Relaxed surfaces of Ti9Si5Te2 (P21/c)

Miller indices refer to the conventional cell with roughly a = 24.0 Å, b = 6.7 Å, c = 6.7 Å, beta = 100.5°. A slab's termination, or an adsorbate's site, needn't be the most stable one. Unless it was free, the lattice is the bulk crystal's, which may come from another functional.

A (22-1) slab (80 Si, 32 Te and 144 Ti atoms), relaxed in r2SCAN with the first 99 atoms held:
256
Lattice="14.9289 0 0 6.9316 23.9455 0 0 0 27.6841" pbc="T T F"
Si 5.351 13.955 11.604
Si 16.56 13.959 11.628
Ti 19.885 21.039 11.578
Si 10.834 0.79 11.79
Si 4.587 3.495 11.83
Ti 7.95 10.581 11.82
Si 8.365 3.511 11.919
Si 17.273 21.144 11.858
Ti 18.425 15.699 11.957
Te 19.926 18.2 12.05
Si 13.597 21.162 11.968
Ti 6.484 5.217 12.246
Si 5.349 10.614 12.17
Si 16.562 10.619 12.201
Ti 15.389 23.074 12.179
Te 7.962 7.728 12.316
Te 12.436 16.975 12.266
Ti 14.939 15.781 12.44
Si 9.372 23.85 12.414
Te 15.405 6.505 12.54
Ti 18.361 12.389 12.505
Ti 9.92 15.786 12.455
Ti 6.399 2.039 12.707
Ti 2.977 5.292 12.686
Ti 12.89 5.305 12.692
Ti 12.435 14.118 12.737
Ti 6.952 22.804 12.695
Ti 15.426 19.549 12.779
Ti 11.959 23.175 12.771
Ti 15.438 3.663 12.998
Ti 9.957 12.466 12.971
Ti 6.448 15.873 12.966
Ti 9.432 21.287 13.036
Ti 3.493 9.078 13.068
Ti 14.913 12.484 13.063
Ti 12.912 1.775 13.262
Ti 2.989 2.146 13.339
Ti 9.444 5.401 13.254
Ti 12.435 10.833 13.297
Ti 11.98 19.645 13.342
Ti 6.964 19.659 13.347
Ti 18.471 22.912 13.327
Ti 6.509 12.561 13.528
Te 9.465 18.445 13.494
Si 0.569 1.101 13.619
Ti 9.931 9.169 13.594
Ti 14.95 9.165 13.579
Te 16.908 17.223 13.718
Te 12.434 7.975 13.768
Si 8.309 14.332 13.833
Ti 18.386 19.734 13.788
Ti 9.481 1.876 13.855
Si 4.592 14.337 13.864
Te 4.945 6.751 13.984
Si 11.273 3.788 14.066
Ti 6.445 9.251 14.076
Si 16.505 21.44 14.114
Si 7.105 0.215 14.243
Si 7.597 3.807 14.176
Ti 16.92 14.369 14.213
Si 20.283 21.455 14.204
Si 4.59 10.995 14.43
Si 8.31 10.991 14.405
Ti 4.985 3.912 14.455
Ti 13.926 21.542 14.53
Si 10.601 14.462 14.581
Si 14.321 14.458 14.556
Si 4.874 1.292 14.742
Si 13.556 3.998 14.782
Ti 16.919 11.084 14.773
Si 11.314 21.646 14.81
Si 2.405 4.013 14.872
Ti 12.465 16.202 14.909
Si 7.638 21.665 14.92
Te 13.966 18.702 15.002
Si 14.318 11.116 15.122
Ti 9.429 23.577 15.131
Ti 15.454 5.72 15.198
Si 10.602 11.121 15.153
Te 6.476 17.478 15.218
Te 16.931 8.231 15.268
Si 11.41 0.407 15.367
Ti 8.979 16.284 15.392
Ti 18.889 16.288 15.407
Te 9.446 7.008 15.492
Ti 12.401 12.892 15.457
Ti 6.93 5.808 15.644
Ti 11.946 5.795 15.639
Ti 15.921 23.307 15.647
Ti 15.369 2.541 15.659
Ti 6.476 14.621 15.689
Ti 9.466 20.052 15.731
Ti 20.928 23.678 15.723
Ti 3.998 12.969 15.923
Ti 15.417 16.375 15.918
Ti 9.479 4.166 15.95
Ti 12.462 9.581 16.02
Ti 8.953 12.987 16.015
Ti 18.401 21.79 15.988
Ti 6.199 3.917 7.609
Si 8.273 2.792 8.126
Ti 6.477 0.96 8.305
Si 4.378 2.379 8.325
Si 11.13 23.545 8.455
Ti 1.947 3.056 8.642
Si 7.555 13.434 8.658
Te 11.204 17.689 8.669
Si 2.016 0.566 8.814
Si 10.544 3.109 8.799
Si 11.331 13.429 8.76
Ti 10.881 20.473 8.801
Te 14.2 7.118 8.941
Si 14.342 2.848 9.01
Ti 9.461 15.044 9.043
Te 18.568 16.301 8.96
Si 8.284 20.637 8.951
Si 19.318 20.897 8.992
Ti 13.917 9.841 9.088
Si 7.498 10.113 9.236
Si 11.376 10.159 9.215
Te 6.53 6.034 9.303
Ti 12.523 4.629 9.364
Si 15.229 23.222 9.392
Ti 21.345 22.396 9.52
Ti 9.368 11.884 9.604
Ti 6.015 15.109 9.567
Ti 3.995 4.663 9.701
Ti 16.081 15.434 9.748
Ti 6.234 19.33 9.739
Ti 12.268 1.617 9.778
Ti 8.893 4.72 9.78
Ti 12.831 22.267 9.787
Ti 18.399 13.542 9.888
Ti 12.341 15.401 10.048
Te 15.384 18.097 9.988
Ti 6.427 3.112 10.089
Ti 9.408 8.753 10.07
Ti 15.996 11.974 10.119
Ti 17.82 22.737 10.069
Ti 6.03 11.995 10.176
Ti 15.406 20.831 10.161
Ti 8.986 1.575 10.265
Ti 15.379 4.885 10.304
Ti 9.504 22.51 10.3
Te 3.416 7.52 10.353
Ti 3.441 10.398 10.399
Ti 17.994 19.21 10.355
Te 7.898 16.789 10.541
Ti 12.868 19.167 10.491
Ti 3.999 1.269 10.633
Ti 12.488 12.089 10.643
Ti 6.001 8.705 10.655
Si 6.569 0.522 10.794
Te 10.885 6.319 10.817
Ti 15.855 8.632 10.759
Si 14.303 13.889 10.782
Ti 9.526 19.154 10.773
Ti 0.56 1.361 10.928
Si 10.547 13.829 10.951
Si 2.296 3.319 11.129
Ti 12.498 8.691 11.076
Si 7.605 20.895 11.211
Si 13.583 3.284 11.256
Ti 7.964 13.876 11.293
Si 11.264 20.967 11.272
Si 19.998 23.694 11.284
Ti 10.96 3.435 11.51
Si 10.601 10.493 11.478
Si 14.277 10.493 11.464
Ti 6.963 2.284 16.201
Ti 3.55 5.884 16.154
Ti 6.465 11.322 16.251
Ti 6.039 20.123 16.295
Ti 12.509 23.451 16.286
Ti 11.943 2.707 16.355
Ti 15.88 20.16 16.353
Ti 3.913 9.638 16.55
Ti 8.988 9.657 16.537
Ti 15.489 13.065 16.458
Te 18.411 18.941 16.464
Si 9.558 1.61 16.585
Ti 3.526 2.41 16.726
Te 6.4 8.453 16.724
Te 10.956 17.751 16.75
Si 13.566 14.847 16.83
Si 17.271 14.851 16.759
Ti 12.482 20.261 16.913
Si 5.324 4.306 17.02
Si 10.556 21.996 17.045
Si 1.159 0.623 17.093
Ti 10.928 14.849 17.141
Si 14.306 21.999 17.129
Si 1.644 4.492 17.194
Te 14.012 7.245 17.236
Ti 15.468 9.744 17.161
Si 13.569 11.528 17.346
Ti 13.935 4.455 17.357
Si 17.275 11.5 17.359
Ti 7.965 21.983 17.431
Si 8.295 14.949 17.506
Si 4.639 14.957 17.511
Si 7.611 4.481 17.722
Ti 10.939 11.586 17.679
Si 20.301 22.141 17.694
Si 13.847 1.82 17.803
Ti 11.487 0.049 17.907
Si 11.289 4.721 17.877
Ti 16.822 7.173 17.901
Ti 6.41 16.753 17.902
Si 8.342 11.61 18.027
Si 16.544 22.151 17.994
Ti 9.272 6.344 18.123
Ti 7.974 0.331 18.214
Si 4.575 11.529 18.225
Te 7.987 19.126 18.177
Te 11.003 8.702 18.335
Ti 6.398 13.334 18.343
Ti 18.007 16.797 18.256
Si 5.456 0.984 18.377
Ti 12.896 16.724 18.364
Ti 9.495 3.082 18.53
Ti 5.975 6.352 18.491
Ti 15.476 14.98 18.602
Ti 18.493 20.587 18.623
Ti 9.923 23.86 18.615
Ti 1.298 2.53 18.7
Te 15.469 17.745 18.723
Ti 3.585 4.732 18.833
Ti 12.853 13.448 18.809
Ti 17.871 13.531 18.844
Ti 12.4 22.307 18.842
Ti 6.549 10.034 18.948
Ti 9.468 16.675 18.923
Ti 14.811 20.388 18.908
Ti 2.902 9.677 19.085
Ti 15.427 11.992 19.093
Ti 10.006 20.693 19.067
Ti 6.044 3.261 19.209
Ti 21.622 23.787 19.163
Ti 12.917 10.339 19.38
Ti 9.53 13.538 19.371
Si 3.693 2.267 19.468
Ti 6.409 20.878 19.641
Si 11.38 15.324 19.746
Si 7.515 15.257 19.771
Ti 9.417 10.337 19.912
Ti 4.985 15.623 19.894
Te 12.361 19.672 19.91
Si 19.492 22.596 19.881
Te 19.643 18.352 20.046
Te 3.678 7.164 20.101
Si 8.474 22.328 20.104
Te 7.833 7.794 20.213
Te 15.361 9.423 20.182
Si 7.578 11.994 20.22
Si 11.339 11.968 20.31

A (11-2) slab (80 Si, 32 Te and 144 Ti atoms), relaxed in r2SCAN with the first 101 atoms held:
256
Lattice="14.9735 0 0 -7.0171 23.6247 0 0 0 26.8186" pbc="T T F"
Ti 8.468 15.325 11.201
Ti 8.408 11.972 11.308
Si -4.841 23.293 11.282
Ti -5.024 20.667 11.446
Ti 7.5 22.571 11.357
Ti 8.456 8.618 11.48
Ti -2.51 19.01 11.507
Ti 7.5 18.999 11.537
Ti -2.589 22.222 11.463
Ti 1.002 4.951 11.603
Te 2.448 16.55 11.634
Te -4.999 17.792 11.594
Ti 0.886 1.744 11.743
Ti 2.463 13.656 11.75
Ti -0.028 15.345 11.702
Ti 4.938 15.346 11.665
Ti -0.013 11.991 11.772
Ti 4.954 8.637 11.93
Ti 2.463 10.326 11.883
Ti 4.939 11.992 11.86
Ti 4.04 22.239 11.889
Te 9.925 6.19 12.038
Te 2.478 7.433 11.998
Ti -0.012 8.637 11.968
Ti 3.924 19.031 12.03
Ti 7.436 4.972 12.126
Ti 12.4 4.983 12.095
Ti 7.515 1.761 12.169
Ti 9.95 3.316 12.187
Ti -3.53 15.365 12.152
Ti 12.4 1.412 12.275
Ti -3.481 12.011 12.324
Si 9.767 0.69 12.351
Ti 11.432 8.657 12.432
Si 5.862 20.681 12.544
Ti 3.985 5.002 12.557
Si 2.035 20.771 12.627
Ti 4.015 1.43 12.722
Si -1.684 13.727 12.857
Si 9.568 13.732 12.892
Ti -0.556 20.727 12.947
Si -1.681 10.341 12.991
Si 9.564 10.345 13.028
Si -0.714 23.36 12.952
Te 6.959 16.609 13.114
Te -0.545 17.853 13.102
Ti 6.949 13.716 13.242
Si 5.765 3.304 13.299
Si 2.141 3.39 13.281
Si -3.216 20.712 13.335
Si 8.133 20.798 13.317
Ti 6.949 10.386 13.374
Te -0.53 6.249 13.514
Te 6.94 7.493 13.502
Si 0.605 13.761 13.625
Si 4.334 13.757 13.588
Si 14.612 0.742 13.664
Ti -0.519 3.375 13.669
Si 4.331 10.37 13.724
Si 0.608 10.374 13.758
Ti -5.09 22.672 13.894
Si 11.864 3.331 13.989
Si 8.036 3.421 14.072
Ti -5.06 19.1 14.059
Ti 2.467 15.445 14.184
Ti 2.406 12.091 14.292
Ti 1.499 22.69 14.341
Si 4.131 23.412 14.265
Ti 3.949 20.786 14.429
Ti 6.383 22.341 14.446
Ti 2.455 8.737 14.464
Ti 1.498 19.119 14.52
Ti 6.462 19.13 14.49
Ti 9.974 5.071 14.586
Ti -1.063 15.465 14.648
Te -3.553 16.669 14.618
Te 3.974 17.912 14.577
Ti 9.858 1.863 14.726
Ti -3.538 13.776 14.733
Ti 8.944 15.465 14.686
Ti -1.062 12.111 14.843
Ti 8.959 12.11 14.756
Ti -1.047 8.757 14.913
Ti 11.435 10.446 14.866
Ti -1.961 22.358 14.873
Te 3.923 6.31 15.022
Te 11.45 7.552 14.981
Ti 8.961 8.756 14.951
Ti -2.077 19.151 15.013
Ti 1.435 5.092 15.109
Ti 6.399 5.102 15.079
Ti 5.442 15.484 15.135
Ti 1.514 1.88 15.153
Ti 3.948 3.435 15.17
Si 3.766 0.809 15.334
Ti 6.398 1.531 15.259
Ti 5.491 12.13 15.307
Ti 5.43 8.777 15.415
Ti 12.957 5.121 15.54
Si -0.139 20.8 15.527
Si -3.967 20.89 15.61
Te 11.702 5.895 7.315
Si 5.11 20.511 7.39
Si 8.745 20.625 7.445
Si -2.46 13.527 7.637
Si 1.306 13.481 7.713
Ti 11.403 3.174 7.808
Si -2.478 10.094 7.81
Si 1.3 10.141 7.839
Si 11.881 0.572 7.857
Si 8.87 3.092 8.048
Te 1.135 17.677 8.034
Si 4.912 3.028 8.106
Te 8.556 16.38 8.134
Ti 6.967 18.995 8.146
Ti -0.544 15.085 8.227
Ti 6.824 22.337 8.166
Ti -0.648 11.836 8.36
Si 1.171 23.136 8.39
Te 8.446 7.368 8.512
Ti -0.566 8.577 8.478
Ti 0.993 20.57 8.538
Ti 6.876 4.646 8.597
Te 1.065 6.009 8.6
Ti 3.473 19.056 8.565
Ti 3.521 22.124 8.555
Ti -4.063 15.045 8.723
Ti 6.899 1.631 8.844
Ti -1.34 22.566 8.781
Ti 10.993 8.488 8.935
Ti 6.146 11.876 8.921
Ti 10.992 11.867 8.92
Ti 8.401 13.512 8.861
Ti 6.09 15.243 8.88
Ti -1.28 18.743 8.888
Ti 8.396 10.198 8.998
Ti -4.863 22.084 8.978
Ti 6.025 8.53 9.143
Ti -5.118 18.992 9.064
Si 0.875 0.595 9.249
Ti 3.447 4.716 9.183
Ti 2.381 15.199 9.211
Ti 13.599 1.75 9.267
Ti 0.961 3.242 9.298
Ti 13.421 4.884 9.253
Ti 2.451 11.888 9.407
Ti 10.047 4.921 9.5
Ti 2.39 8.566 9.47
Si -3.027 20.506 9.452
Ti 3.526 1.286 9.565
Ti 10.031 1.325 9.739
Si 8.049 20.677 9.71
Si 4.336 13.627 9.797
Si 0.554 13.595 9.941
Si 4.324 10.21 9.954
Te -2.139 16.455 9.996
Te 5.381 17.695 9.971
Ti 5.454 20.627 10.029
Si 0.552 10.226 10.068
Si 5.318 23.333 10.084
Si 11.763 3.207 10.329
Si 8.172 3.303 10.318
Ti -2.04 13.562 10.289
Te 5.387 6.15 10.387
Ti -2.035 10.274 10.427
Si 2.763 20.617 10.363
Si -0.803 20.682 10.401
Te -2.009 7.363 10.502
Si 10.3 13.607 10.607
Ti 5.508 3.262 10.726
Si 10.311 10.214 10.702
Si 6.605 13.641 10.695
Si 5.695 0.633 10.762
Si 6.604 10.261 10.826
Ti 0.929 18.891 10.908
Si 2.879 3.212 11.036
Ti 0.93 22.569 10.98
Si -0.91 3.333 11.127
Ti 12.97 1.549 15.625
Si 7.294 13.845 15.831
Si 3.583 13.877 15.917
Ti 8.394 20.85 15.889
Si -6.778 23.48 15.858
Si 3.595 10.501 16.013
Si 7.294 10.459 15.966
Te 0.943 16.725 16.12
Te 8.412 17.98 16.077
Si -0.254 3.432 16.221
Ti 0.931 13.819 16.2
Si 11.107 3.534 16.292
Ti 0.933 10.541 16.336
Si 5.746 20.795 16.308
Si 2.16 20.901 16.295
Si 8.593 0.767 16.536
Te 8.421 6.371 16.506
Ti 8.442 3.471 16.583
Te 1.053 7.647 16.621
Si -1.705 13.897 16.572
Si 9.593 13.898 16.58
Si -1.711 10.482 16.705
Si 9.586 10.476 16.72
Si 5.862 3.438 16.913
Ti 3.893 22.78 16.883
Si 2.002 3.58 17.123
Ti 3.87 19.174 17.115
Ti -4.603 22.841 17.053
Ti -3.624 12.217 17.26
Ti -3.603 15.612 17.255
Ti -2.037 20.858 17.32
Ti 0.527 19.217 17.367
Ti 0.323 22.358 17.381
Si -1.934 23.502 17.373
Ti 11.358 8.833 17.534
Ti 7.976 15.632 17.502
Ti -4.58 19.233 17.491
Ti 4.058 5.137 17.557
Ti 3.82 2.017 17.651
Ti 2.912 12.234 17.714
Ti 5.5 13.862 17.659
Ti 2.904 15.594 17.686
Ti 0.293 1.549 17.834
Ti 0.323 5.315 17.782
Ti 7.95 8.819 17.787
Ti 5.498 10.619 17.796
Ti 7.971 12.232 17.767
Ti 7.023 22.47 17.787
Ti 2.981 9.061 17.893
Te 5.456 16.699 18.015
Te -2.013 18.132 17.975
Ti 7.082 19.428 18.035
Ti 10.389 1.986 18.072
Ti 12.924 3.554 18.053
Ti 10.361 5.236 18.121
Si 12.752 0.994 18.22
Ti -0.456 12.264 18.24
Ti -0.514 15.499 18.152
Te 5.365 7.753 18.398
Ti -0.533 9.04 18.405
Ti 7.092 1.776 18.452
Ti 6.953 5.151 18.481
Te 12.899 6.376 18.501
Si -5.945 21.074 18.475
Si 5.066 20.985 18.577
Si 1.386 13.992 18.815
Ti 2.537 20.933 18.816
Si 2.045 23.541 18.767
Si -2.43 13.938 18.855
Si -2.44 10.643 18.982
Si 1.369 10.584 18.984
Ti 9.939 14.031 19.053
Si 5.176 3.506 19.178
Si 8.814 3.614 19.198
Ti 9.927 10.565 19.195
Te 9.712 16.802 19.336
Te 2.234 18.209 19.308
Te 9.684 7.845 19.717

A (221) slab (80 Si, 32 Te and 144 Ti atoms), relaxed in r2SCAN:
256
Lattice="14.9289 0 0 0.9124 24.9118 0 0 0 27.2413" pbc="T T F"
Ti 12.388 12.324 7.626
Te 13.862 20.328 7.733
Te 6.494 21.673 8.022
Te 3.058 19.909 8.055
Ti 1.957 24.466 8.09
Ti 1.007 15.632 8.183
Si 14.306 24.408 8.242
Ti 12.276 22.893 8.299
Si 2.259 5.868 8.429
Si 13.159 6.086 8.419
Si 10.43 13.507 8.406
Si 14.329 13.552 8.399
Si 10.458 24.705 8.396
Ti 0.168 4.472 8.543
Te 5.071 9.035 8.597
Ti 12.42 15.19 8.721
Si 9.494 2.711 8.761
Ti 3.295 17.265 8.783
Ti 8.955 22.773 8.83
Si 1.115 2.149 8.989
Te 12.511 10.056 9.043
Ti 7.91 13.333 8.982
Ti 3.974 22.391 8.974
Ti 11.744 4.038 9.089
Si 1.632 13.231 9.066
Ti 0.757 18.567 9.082
Ti 7.116 3.607 9.214
Si 5.32 13.234 9.164
Ti 15.488 22.21 9.183
Ti 3.509 11.462 9.274
Ti 0.313 7.192 9.431
Ti 6.401 24.1 9.381
Ti 9.402 5.588 9.501
Ti 11.496 1.014 9.616
Ti 3.314 3.687 9.577
Te 9.197 8.478 9.592
Si 10.536 16.741 9.569
Ti 12.455 18.453 9.58
Te 10.806 20.887 9.584
Ti 9.912 11.312 9.687
Ti 14.862 11.394 9.7
Si 14.21 16.684 9.722
Ti 2.942 0.605 9.778
Si 5.347 1.693 9.788
Ti 5.171 19.182 9.846
Si 13.685 2.703 9.886
Ti 11.73 7.277 10.125
Ti 6.731 7.357 10.106
Ti 6.441 11.068 10.136
Si 5.285 16.485 10.13
Ti 7.909 16.604 10.106
Ti 7.931 0.934 10.167
Ti 12.397 12.879 10.239
Ti 3.452 7.07 10.327
Ti 3.359 14.626 10.333
Si 13.543 23.603 10.341
Ti 14.553 0.401 10.367
Si 5.251 5.266 10.395
Te 1.866 9.551 10.434
Si 1.584 16.499 10.425
Si 2.31 23.599 10.426
Si 1.506 5.237 10.596
Te 7.888 19.262 10.581
Ti 9.897 14.491 10.749
Ti 10.907 23.547 10.761
Ti 13.82 5.153 10.906
Ti 14.914 14.45 10.861
Ti 6.366 21.678 10.981
Si 8.253 23.512 11.057
Si 11.224 5.066 11.246
Si 7.52 5.168 11.174
Te 15.535 20.302 11.236
Si 4.625 23.522 11.171
Ti 9.271 3.398 11.262
Si 4.586 12.47 11.323
Si 8.254 12.455 11.282
Ti 6.473 14.289 11.272
Ti 12.377 16.01 11.407
Ti 1.965 12.351 11.619
Ti 3.412 17.782 11.566
Ti 3.069 21.487 11.598
Ti 12.877 21.459 11.585
Si 3.505 2.13 11.656
Ti 0.891 2.93 11.672
Te 13.857 7.929 11.726
Si 10.047 1.074 11.816
Ti 5.925 3.213 11.829
Ti 12.424 10.473 11.892
Ti 9.839 17.574 11.896
Si 10.55 12.206 11.98
Si 14.291 12.237 11.97
Ti 9.375 21.296 12.014
Te 6.418 9.145 12.149
Ti 14.885 17.626 12.058
Ti 15.371 23.033 12.146
Ti 5.492 0.178 12.231
Ti 12.387 2.74 12.211
Ti 3.424 4.735 12.27
Ti 9.365 6.471 12.284
Te 12.353 18.736 12.279
Ti 3.875 10.261 12.423
Ti 8.924 10.264 12.395
Ti 6.409 17.435 12.351
Si 4.54 15.668 12.455
Si 8.261 15.658 12.476
Te 4.986 19.866 12.595
Ti 12.872 24.549 12.55
Si 7.785 1.792 12.735
Ti 5.903 6.341 12.72
Si 14.365 0.715 12.821
Ti 0.882 6.314 12.794
Ti 1.931 15.524 12.827
Ti 2.941 24.862 12.8
Ti 0.451 10.063 12.914
Te 3.411 7.469 13.127
Ti 6.425 11.86 13.069
Ti 12.342 13.591 13.127
Si 10.546 15.402 13.178
Si 14.256 15.413 13.155
Si 7.496 22.636 13.16
Si 11.263 22.635 13.209
Ti 9.445 24.343 13.155
Si 14.195 4.338 13.313
Ti 12.369 6.123 13.283
Te 10.906 8.613 13.295
Si 10.477 4.31 13.39
Ti 3.936 13.438 13.575
Ti 4.938 22.568 13.564
Ti 7.894 4.257 13.677
Ti 8.895 13.388 13.667
Te 1.926 18.212 13.946
Si 2.355 22.516 13.851
Si 13.566 22.487 13.928
Si 1.569 4.191 14.032
Ti 15.391 20.702 13.958
Ti 3.386 2.482 14.087
Si 5.335 4.19 14.081
Si 2.286 11.423 14.064
Si 13.505 11.413 14.086
Ti 0.49 13.235 14.114
Te 9.421 19.357 14.114
Ti 6.407 14.966 14.172
Ti 12.381 16.762 14.327
Si 12.483 1.199 14.421
Ti 9.891 1.963 14.442
Ti 10.901 11.301 14.414
Ti 11.95 20.512 14.447
Si 4.134 0.122 14.507
Ti 6.928 20.484 14.522
Te 7.846 6.96 14.646
Ti 14.888 2.277 14.691
Si 4.571 11.168 14.765
Si 8.292 11.157 14.787
Ti 3.908 16.562 14.846
Ti 8.957 16.564 14.818
Ti 6.423 9.39 14.89
Ti 6.427 1.736 15.011
Te 0.479 8.089 14.962
Ti 3.466 20.355 14.957
Ti 9.408 22.091 14.971
Ti 15.373 24.085 15.03
Ti 12.389 3.793 15.095
Te 6.413 17.681 15.093
Ti 3.457 5.53 15.228
Ti 12.876 9.2 15.183
Ti 2.993 9.252 15.346
Si 2.281 14.62 15.262
Si 13.47 14.589 15.271
Ti 15.337 16.353 15.349
Si 1.873 0.84 15.425
Ti 6.907 23.612 15.412
Te 13.903 18.897 15.516
Ti 9.763 5.338 15.644
Ti 10.867 14.475 15.622
Ti 11.941 23.896 15.57
Si 9.327 24.696 15.585
Ti 14.883 5.367 15.656
Ti 9.42 9.044 15.676
Ti 0.455 10.816 15.834
Si 8.246 14.356 15.918
Te 12.226 6.524 16.005
Ti 6.358 12.537 15.969
Si 4.577 14.371 15.959
Si 1.608 21.76 15.995
Ti 3.561 23.427 15.979
Si 8.206 3.304 16.07
Si 5.311 21.657 16.067
Si 4.579 3.314 16.184
Ti 6.466 5.148 16.26
Ti 13.94 21.673 16.335
Ti 12.846 12.376 16.38
Ti 1.925 3.279 16.481
Ti 2.934 12.335 16.492
Si 11.325 21.588 16.645
Te 4.944 7.564 16.66
Si 10.521 3.227 16.815
Si 11.248 10.326 16.816
Te 10.965 17.274 16.807
Si 7.581 21.559 16.846
Ti 12.296 1.512 16.874
Si 14.218 3.223 16.9
Ti 9.472 12.2 16.908
Ti 9.379 19.755 16.914
Ti 15.363 13.947 17.002
Ti 3.988 0.98 17.075
Ti 4.922 10.222 17.136
Si 7.547 10.341 17.112
Ti 6.391 15.758 17.106
Ti 1.102 19.549 17.117
Ti 6.1 19.468 17.136
Ti 7.661 7.644 17.395
Si 14.075 24.123 17.356
Si 6.572 0.221 17.453
Ti 8.977 1.309 17.464
Si 13.55 10.142 17.519
Ti 12.899 15.432 17.542
Ti 0.423 0.9 17.625
Ti 2.92 15.514 17.554
Te 3.634 18.347 17.649
Te 2.025 5.938 17.658
Ti 0.376 8.372 17.661
Si 2.296 10.085 17.673
Ti 3.429 21.238 17.74
Ti 9.518 23.139 17.664
Ti 12.518 19.633 17.81
Ti 6.43 2.726 17.861
Ti 9.323 15.364 17.967
Ti 5.715 23.219 18.027
Ti 12.273 4.616 18.058
Si 7.512 13.592 18.078
Ti 12.075 8.259 18.16
Si 11.2 13.595 18.175
Te 15.249 16.77 18.198
Ti 1.088 22.788 18.152
Ti 8.858 4.435 18.267
Ti 4.922 13.493 18.259
Si 11.716 24.676 18.253
Ti 3.876 4.053 18.411
Ti 9.536 9.561 18.458
Ti 15.341 11.636 18.52
Si 3.338 24.114 18.481
Te 7.761 17.79 18.644
Ti 12.663 22.353 18.699
Si 2.374 2.121 18.845
Si 2.401 13.319 18.836
Si 13.432 13.274 18.842
Si 14.602 20.739 18.822
Si 10.573 20.958 18.813
Ti 0.555 3.933 18.942
Si 13.454 2.418 18.999
Ti 11.825 11.194 19.059
Ti 10.874 2.36 19.151
Te 6.338 5.152 19.22
Te 9.774 6.916 19.187
Te 13.898 6.497 19.509
Ti 15.373 14.501 19.615
